Relaxed point defects in K2AsP2 (Fmmm)

Each is one defect in a periodic cell, named by the atoms that it adds and removes. Nearby atoms may have rearranged, and its site needn't be the most stable one. Unless it was free, the lattice is the bulk crystal's, which may come from another functional.

K in place of one As atom (As9K21P20, charge +1, atomic moments summing to 0.4 μB), loosely relaxed in r2SCAN+rVV10:
50
Lattice="-8.696 4.7074 7.0725 -8.696 4.7074 -7.0725 -4.348 -9.4147 7.0725" pbc="T T T"
K -11.189 2.199 -3.546
K -6.168 2.17 -3.535
P -10.872 4.722 -1.237
P -11.103 -0.031 -1.032
P -6.229 -0.004 -1.04
K -8.688 2.176 -0.244
K -13.026 -2.535 0.042
K -13.09 2.556 0.047
K -13.097 6.851 0.015
K -8.691 -2.117 0.071
P -10.697 4.692 0.837
P -14.973 0.009 1.144
P -6.327 0.027 1.09
P -11.066 0.063 1.106
P -15.46 4.7 1.14
P -10.635 -4.685 1.23
P -2.413 -0.02 1.229
As -8.628 -4.751 2.333
As -13.009 -0.078 2.319
As -4.417 0.045 2.339
As -17.421 4.787 2.319
K -13.04 -4.7 3.461
K -15.572 -2.17 3.538
K -10.543 -2.196 3.527
K -10.825 2.411 3.514
K -6.603 2.462 3.548
K -6.519 -2.355 3.622
K -15.215 2.357 3.585
As -4.373 -4.762 4.878
As -17.502 0.097 4.937
As -8.664 0.059 4.878
As -12.926 4.614 4.941
P -10.862 -4.715 5.837
P -15.507 0.006 6.037
P -10.635 0.037 6.034
P -6.3 -4.752 6.078
P -6.736 0.049 6.073
P -19.416 0 6.161
P -11.009 4.712 6.16
K -13.046 -2.177 6.821
K -8.639 -6.847 7.087
K -8.644 -2.552 7.118
K -13.044 2.118 7.142
K -8.71 2.538 7.115
P -11.038 -4.698 7.912
P -10.665 -0.063 8.172
P -15.407 -0.027 8.167
As -13.042 -4.698 9.027
K -15.13 -2.454 10.624
K -10.909 -2.404 10.588

K in place of one P atom (As10K21P19, charge +2, atomic moments summing to 0.9 μB), loosely relaxed in r2SCAN+rVV10:
50
Lattice="-8.696 4.7074 7.0725 -8.696 4.7074 -7.0725 -4.348 -9.4147 7.0725" pbc="T T T"
K -6.517 2.292 -3.57
K -10.852 2.461 -3.448
P -11.233 0.084 -1.114
P -6.284 0.009 -1.038
P -10.377 4.871 -1.047
K -13.143 -2.556 -0.068
K -8.773 -2.133 -0.018
K -13.114 2.596 -0.019
K -13.088 6.823 -0.041
K -8.769 1.86 0.065
P -10.77 -4.678 1.033
P -11.246 -0.01 1.017
P -10.576 4.498 1.042
P -15.115 -0.084 1.053
P -6.29 -0.016 1.101
P -2.372 -0.039 1.105
P -15.473 4.745 1.163
As -8.797 -4.767 2.163
As -13.179 0.137 2.216
As -4.332 -0.019 2.278
As -17.428 4.876 2.366
K -11.253 -2.224 3.3
K -6.453 -2.338 3.445
K -15.288 -2.342 3.55
K -6.609 2.237 3.597
K -10.86 2.261 3.597
K -15.21 2.407 3.652
As -4.484 -4.732 4.78
As -17.5 0.024 4.778
As -8.746 -0.332 4.932
As -13.026 4.711 4.853
K -9.312 -3.863 5.126
As -12.511 -4.795 5.447
P -6.416 -4.67 5.99
P -19.446 -0.052 5.968
P -15.547 -0.021 5.958
P -11.079 4.655 6.033
P -10.679 -0.192 6.122
P -6.803 -0.083 6.097
K -8.75 2.497 7.036
K -13.054 2.128 7.096
K -8.674 -6.976 7.182
K -13.145 -1.942 7.199
P -11.335 -4.768 7.43
K -8.643 -2.478 7.719
P -15.533 0.046 8.098
P -10.686 -0.006 8.263
As -12.867 -4.7 9.122
K -15.242 -2.437 10.547
K -10.953 -2.308 10.704

K in place of one P atom (As10K21P19, charge +3, atomic moments summing to 0.5 μB), loosely relaxed in r2SCAN+rVV10:
50
Lattice="-8.696 4.7074 7.0725 -8.696 4.7074 -7.0725 -4.348 -9.4147 7.0725" pbc="T T T"
K -6.531 2.292 -3.579
K -10.91 2.403 -3.535
P -11.225 0.106 -1.092
P -6.277 0.034 -1.041
P -10.331 4.676 -1.043
K -13.118 -2.547 -0.055
K -8.762 -2.132 -0.045
K -13.135 2.599 -0.01
K -13.139 6.838 -0.047
K -8.732 1.844 0.051
P -10.781 -4.714 1.008
P -11.224 0.098 1.033
P -10.562 4.644 1.031
P -15.107 -0.054 1.07
P -6.282 -0.011 1.097
P -2.369 -0.029 1.1
P -15.487 4.755 1.152
As -8.82 -4.74 2.156
As -13.168 0.137 2.226
As -4.326 -0.017 2.278
As -17.441 4.846 2.355
K -11.172 -2.212 3.241
K -6.462 -2.344 3.418
K -15.264 -2.352 3.539
K -6.595 2.198 3.611
K -10.877 2.241 3.663
K -15.216 2.416 3.673
As -4.471 -4.686 4.787
As -17.505 -0.02 4.765
As -8.752 -0.331 4.914
As -13.016 4.735 4.854
K -9.278 -3.838 5.123
As -12.487 -4.712 5.478
P -19.459 -0.031 5.945
P -6.394 -4.697 6.016
P -15.552 -0.038 5.952
P -11.065 4.669 6.03
P -10.686 -0.263 6.106
P -6.815 -0.12 6.097
K -8.763 2.492 7.026
K -13.068 2.128 7.077
K -8.661 -6.971 7.197
K -13.171 -1.918 7.223
P -11.342 -4.757 7.481
K -8.655 -2.499 7.732
P -15.555 -0.008 8.091
P -10.697 -0.018 8.236
As -12.9 -4.763 9.156
K -15.276 -2.38 10.605
K -10.951 -2.296 10.718

K in place of one P atom (As10K21P19, charge +1, atomic moments summing to 0.5 μB), loosely relaxed in r2SCAN+rVV10:
50
Lattice="-8.696 4.7074 7.0725 -8.696 4.7074 -7.0725 -4.348 -9.4147 7.0725" pbc="T T T"
K -6.585 2.347 -3.522
K -10.854 2.446 -3.445
P -11.242 0.055 -1.111
P -6.291 -0.028 -1.028
P -10.391 4.67 -1.026
K -13.038 6.791 -0.053
K -13.15 -2.56 -0.049
K -8.783 -2.145 -0.039
K -8.77 1.921 -0.007
K -13.087 2.607 -0.02
P -10.759 -4.713 1.015
P -11.219 -0.016 1.018
P -15.111 -0.084 1.098
P -6.309 -0.071 1.108
P -2.392 -0.048 1.123
P -10.578 4.509 1.083
P -15.472 4.737 1.147
As -8.801 -4.735 2.174
As -13.148 0.135 2.223
As -4.357 -0.043 2.298
As -17.421 4.885 2.356
K -11.185 -2.205 3.328
K -6.673 2.357 3.431
K -6.482 -2.362 3.471
K -15.179 -2.431 3.636
K -10.805 2.339 3.552
K -15.2 2.409 3.62
As -4.498 -4.745 4.793
As -17.491 -0.012 4.773
As -8.741 -0.308 4.929
As -13.039 4.732 4.856
K -9.361 -3.963 5.172
As -12.501 -4.578 5.411
P -19.448 -0.034 5.95
P -15.535 0.011 5.949
P -6.414 -4.659 6.031
P -11.096 4.658 6.049
P -10.682 -0.138 6.103
P -6.788 -0.049 6.074
K -8.74 2.507 7.018
K -13.059 2.118 7.086
K -8.7 -6.982 7.224
K -13.143 -1.981 7.171
P -11.344 -4.985 7.481
K -8.698 -2.5 7.712
P -15.546 0.016 8.093
P -10.676 0.015 8.243
As -12.882 -4.472 9.177
K -15.217 -2.452 10.523
K -10.954 -2.309 10.661

As in place of one K atom (As11K19P20, charge -2), loosely relaxed in r2SCAN+rVV10:
50
Lattice="-8.696 4.7074 7.0725 -8.696 4.7074 -7.0725 -4.348 -9.4147 7.0725" pbc="T T T"
K -10.837 2.256 -3.595
K -6.468 2.305 -3.589
As -8.651 4.634 -2.26
P -11.172 -0.07 -1.153
P -10.631 4.572 -1.107
P -6.325 -0.054 -0.998
K -13.075 2.5 -0.101
K -13.039 6.791 -0.06
K -12.997 -2.575 -0.002
K -8.753 2.07 0.025
K -8.747 -2.164 0.062
P -10.621 -4.834 0.995
P -14.996 -0.004 1.033
P -11.089 0.008 0.988
P -15.445 4.257 1.009
P -10.67 4.785 1.031
P -6.311 -0.012 1.146
P -2.407 0.01 1.107
As -8.711 -4.696 2.218
As -13.012 -0.122 2.205
As -17.297 4.938 2.207
As -4.344 -0.024 2.324
As -8.736 4.642 2.252
K -11.004 2.349 3.439
K -15.058 -2.384 3.549
K -15.25 2.324 3.492
K -6.473 2.409 3.54
K -6.776 -2.316 3.625
As -10.521 -1.302 4.332
As -4.441 -4.681 4.716
As -8.711 0.294 4.697
As -17.325 -0.071 4.782
As -13.077 4.686 4.878
P -19.293 0.09 5.941
P -11.1 -4.977 6.037
P -6.354 -4.833 5.962
P -15.384 0.059 5.995
P -6.76 0.218 6.025
P -10.712 0.397 5.974
P -11.119 4.689 6.038
K -8.801 -2.613 6.872
K -12.926 -2.199 6.91
K -8.683 -6.887 7.137
K -8.679 2.651 7.102
K -13.087 2.129 7.217
P -10.634 -0.199 8.087
P -15.441 -0.147 8.127
P -11.119 -4.758 8.155
K -10.792 -2.306 10.514
K -15.213 -2.396 10.589

As in place of one K atom (As11K19P20, charge +1, atomic moments summing to 0.5 μB), relaxed in r2SCAN+rVV10:
50
Lattice="-8.696 4.7074 7.0725 -8.696 4.7074 -7.0725 -4.348 -9.4147 7.0725" pbc="T T T"
K -6.477 2.415 -3.598
K -10.863 2.306 -3.523
As -8.707 4.68 -2.291
P -6.206 0.06 -1.065
P -10.669 4.696 -1.122
P -11.156 -0.049 -1.028
K -13.021 6.895 -0.06
K -8.681 -2.136 -0.047
K -8.684 2.158 -0.03
K -13.093 2.616 -0.017
P -10.623 -4.645 1.02
P -11.159 0.077 1.047
P -15.423 4.738 1.049
P -10.689 4.653 1.017
P -6.221 0.045 1.054
P -15.029 0.15 1.143
P -2.231 0.057 1.054
As -8.66 -4.671 2.181
As -4.218 0.032 2.201
As -17.381 4.728 2.225
As -8.749 4.695 2.216
As -13.021 0.056 2.289
K -10.908 -2.384 3.469
K -6.5 -2.376 3.477
K -15.123 -2.288 3.514
K -15.214 2.443 3.546
K -10.824 2.355 3.532
K -6.519 2.38 3.563
As -17.365 0.016 4.771
As -8.695 -0.03 4.795
As -12.926 4.856 4.804
As -4.448 -4.779 4.901
P -15.396 0.057 5.93
P -10.909 4.667 5.919
P -11.118 -4.682 5.986
P -6.739 -0.06 5.978
P -10.641 0.025 5.986
P -19.311 0.062 5.961
P -6.152 -5.509 6.294
As -5.25 -7.616 6.91
K -13.059 -2.133 7.027
K -13.039 2.121 7.001
K -8.58 2.567 7.036
K -8.743 -2.549 7.094
K -8.84 -6.764 7.188
P -11.139 -4.689 8.127
P -15.39 0.048 8.08
P -10.642 0.06 8.127
K -15.196 -2.315 10.445
K -10.966 -2.366 10.628

P in place of one K atom (As10K19P21, charge +2), loosely relaxed in r2SCAN+rVV10:
50
Lattice="-8.696 4.7074 7.0725 -8.696 4.7074 -7.0725 -4.348 -9.4147 7.0725" pbc="T T T"
K -10.914 2.261 -3.629
K -6.534 2.353 -3.508
As -8.768 4.685 -2.424
P -11.078 -0.036 -1.055
P -10.616 4.7 -1.105
P -6.293 0.031 -1.041
K -8.641 2.1 -0.062
K -13.041 2.571 -0.077
K -13.034 6.845 -0.016
K -12.987 -2.566 0.184
K -8.753 -2.136 0.194
P -10.574 4.605 0.996
P -15.516 4.803 0.982
P -10.689 -4.792 1.098
P -6.288 -0.009 1.09
P -2.392 -0.013 1.079
P -14.923 0.099 1.075
P -11.05 0.115 1.056
As -17.459 4.646 2.087
As -8.747 -4.75 2.309
As -4.336 0.001 2.279
As -12.989 0.067 2.268
K -6.461 2.44 3.442
K -6.608 -2.438 3.514
K -15.099 -2.253 3.518
K -10.855 2.357 3.541
K -15.229 2.372 3.58
P -10.92 -2.316 4.694
As -8.635 0.015 4.661
As -4.322 -4.731 4.815
As -17.412 0.009 4.847
As -13.046 4.703 4.831
P -11.102 -4.308 5.766
P -10.655 -0.36 5.78
P -6.267 -4.818 6.029
P -6.769 0.007 5.953
P -11.092 4.675 6.02
P -19.348 0.012 6.057
P -15.469 0.091 6.056
K -8.533 -2.636 6.998
K -13.22 -2.076 7.048
K -8.744 2.612 7.005
K -8.661 -6.832 7.082
K -13.068 2.122 7.079
P -11.018 -4.552 7.914
P -10.715 -0.186 7.938
P -15.512 -0.071 8.179
As -12.967 -4.641 9.16
K -10.864 -2.374 10.594
K -15.205 -2.377 10.656

P in place of one K atom (As10K19P21, charge -2), loosely relaxed in r2SCAN+rVV10:
50
Lattice="-8.696 4.7074 7.0725 -8.696 4.7074 -7.0725 -4.348 -9.4147 7.0725" pbc="T T T"
K -10.83 2.249 -3.607
K -6.471 2.313 -3.592
As -8.659 4.631 -2.268
P -11.147 -0.077 -1.162
P -10.63 4.572 -1.1
P -6.33 -0.061 -0.998
K -13.076 2.502 -0.103
K -13.045 6.788 -0.062
K -12.994 -2.579 0.003
K -8.755 2.071 0.024
K -8.748 -2.164 0.062
P -10.622 -4.833 0.989
P -14.99 -0.002 1.031
P -11.117 0.018 0.977
P -15.454 4.237 0.992
P -10.678 4.78 1.037
P -6.312 -0.01 1.146
P -2.409 0.018 1.102
As -8.71 -4.699 2.21
As -13.026 -0.123 2.212
As -8.737 4.641 2.247
As -17.281 4.958 2.206
As -4.344 -0.033 2.322
K -11.015 2.34 3.44
K -15.065 -2.389 3.548
K -15.253 2.338 3.49
K -6.472 2.405 3.541
K -6.777 -2.321 3.634
P -10.437 -1.242 4.468
As -4.433 -4.683 4.741
As -8.721 0.287 4.679
As -17.324 -0.068 4.775
As -13.082 4.694 4.877
P -19.291 0.095 5.936
P -11.11 -4.97 6.034
P -6.363 -4.844 5.962
P -15.384 0.057 5.99
P -6.762 0.224 6.011
P -10.731 0.369 5.962
P -11.121 4.683 6.033
K -8.805 -2.619 6.888
K -12.916 -2.199 6.898
K -8.691 -6.891 7.136
K -8.685 2.647 7.087
K -13.085 2.127 7.213
P -10.63 -0.185 8.087
P -15.438 -0.15 8.122
P -11.117 -4.763 8.155
K -10.784 -2.299 10.506
K -15.209 -2.396 10.587

One P vacancy (As24K48P47, charge +2, atomic moments summing to 0.5 μB), relaxed in r2SCAN+rVV10:
119
Lattice="0 -14.1221 7.0725 8.696 0 -14.145 8.696 0 14.145" pbc="T T T"
As 8.68 -9.39 -9.332
P 7.192 -0.009 -8.214
K 8.684 -11.955 -7.105
K 8.689 -6.852 -7.077
K 8.67 -2.786 -6.988
P 6.732 -9.41 -6.007
P 10.635 -9.397 -6.016
P 6.26 -4.704 -5.999
P 11.119 -4.707 -5.995
As 8.825 -0.001 -4.976
As 8.685 -9.411 -4.823
K 10.892 -11.713 -3.612
K 6.53 -11.762 -3.548
K 6.502 -7.06 -3.544
K 10.869 -7.064 -3.534
K 10.889 -2.373 -3.515
K 6.509 -2.347 -3.516
As 4.324 -9.434 -2.273
As 13.051 -9.425 -2.26
As 8.687 -4.702 -2.272
As 4.334 0.001 -2.256
As 9.452 -14.114 -1.559
P 6.266 -9.418 -1.071
P 11.102 -9.447 -1.07
P 6.734 -4.71 -1.086
P 10.639 -4.705 -1.083
P 2.381 -0.002 -1.075
P 11.083 -0.006 -1.069
K 4.333 -11.977 -0.008
K 13.07 -11.956 0.011
K 8.69 -7.259 -0.019
K 4.334 -6.848 -0.013
K 13.037 -6.847 -0.013
K 4.34 -2.57 -0.019
K 13.04 -2.565 -0.002
K 8.686 -2.152 0
K 8.659 -11.332 0.084
P 10.458 -14.12 0.498
P 6.833 -14.114 0.961
P 2.375 -9.422 1.059
P 6.262 -9.406 1.069
P 11.108 -9.409 1.071
P 14.998 -9.394 1.067
P 1.943 -4.711 1.056
P 6.738 -4.718 1.05
P 10.636 -4.708 1.053
P 15.431 -4.705 1.064
P 2.373 -0.004 1.064
P 6.282 0.001 1.071
P 11.097 -0.003 1.068
As 8.687 -4.718 2.239
As 4.325 -0.002 2.25
As 4.316 -9.429 2.254
As 13.056 -9.422 2.26
K 2.147 -11.764 3.549
K 15.232 -11.759 3.547
K 2.168 -7.05 3.531
K 6.515 -7.063 3.531
K 10.863 -7.058 3.524
K 15.204 -7.041 3.533
K 2.198 -2.409 3.472
K 6.54 -2.361 3.513
K 15.224 -2.35 3.516
K 10.838 -2.348 3.518
K 6.511 -11.773 3.552
K 10.887 -11.752 3.558
As 13.036 -14.119 4.825
As 8.687 -9.425 4.803
As 4.36 -4.695 4.815
As 13.018 -4.682 4.803
P 6.28 -14.119 6.006
P 14.997 -14.115 5.999
P 1.937 -9.397 5.993
P 6.736 -9.432 5.987
P 10.641 -9.413 5.99
P 15.428 -9.399 6.001
P 2.415 -4.691 6.01
P 6.305 -4.708 6.003
P 11.077 -4.692 6.001
P 14.957 -4.676 6.007
P 6.733 -0.002 6.006
K 8.69 -11.977 7.076
K 4.332 -11.553 7.056
K 13.038 -11.551 7.074
K 4.349 -7.276 7.072
K 13.027 -7.267 7.065
K 8.686 -6.859 7.053
K 8.686 -2.555 7.071
K 4.382 -2.168 7.082
K 13.023 -2.135 7.064
P 14.992 -14.112 8.139
P 6.739 -9.425 8.122
P 10.637 -9.409 8.125
P 6.312 -4.713 8.138
P 11.068 -4.709 8.132
P 6.731 0 8.144
As 13.045 -14.12 9.331
As 8.687 -9.415 9.31
As 4.372 -4.705 9.336
As 13.008 -4.683 9.33
K 6.531 -11.765 10.596
K 10.841 -11.769 10.591
K 6.53 -7.073 10.601
K 10.852 -7.066 10.604
K 6.534 -2.356 10.619
K 10.839 -2.351 10.611
As 8.678 -14.12 11.881
As 8.685 -4.721 11.886
P 10.626 -14.114 13.074
P 6.297 -9.419 13.078
P 11.081 -9.427 13.073
P 6.736 -4.714 13.072
P 10.637 -4.711 13.065
K 8.681 -11.558 14.143
K 8.688 -7.269 14.15
K 8.686 -2.156 14.112
P 10.635 -14.114 15.211
As 8.685 -14.116 16.397
As 8.688 -4.696 16.391
